Relaxed crystal structures

Hg3TeSe2 (Cc), relaxed in r2SCAN+rVV10:
{"group": "Cc", "cell": {"a": 7.675, "b": 13.309, "c": 7.677, "beta": 109.43}, "sites": [["Hg", "4a", 0, 0.0819, 0], ["Hg", "4a", 0.0135, 0.2422, 0.5057], ["Hg", "4a", 0.0156, 0.4063, 0.0232], ["Te", "4a", 0.3869, 0.0848, 0.1356], ["Se", "4a", 0.3833, 0.2556, 0.6355], ["Se", "4a", 0.3836, 0.4178, 0.1322]]}

Hg3TeSe2 (Cc), relaxed in r2SCAN:
{"group": "Cc", "cell": {"a": 7.724, "b": 13.398, "c": 7.728, "beta": 109.4}, "sites": [["Hg", "4a", 0, 0.0822, 0], ["Hg", "4a", 0.0138, 0.2422, 0.5044], ["Hg", "4a", 0.0163, 0.407, 0.0218], ["Te", "4a", 0.3869, 0.085, 0.1346], ["Se", "4a", 0.3837, 0.2549, 0.6343], ["Se", "4a", 0.3842, 0.4177, 0.1318]]}

Mg3ZnSe4 (I-42m), relaxed in r2SCAN+rVV10:
{"group": "I-42m", "cell": {"a": 5.861, "c": 11.7}, "sites": [["Zn", "2a", 0, 0, 0], ["Mg", "2b", 0, 0, 0.5], ["Mg", "4d", 0, 0.5, 0.25], ["Se", "8i", 0.2421, 0.2421, 0.1218]]}
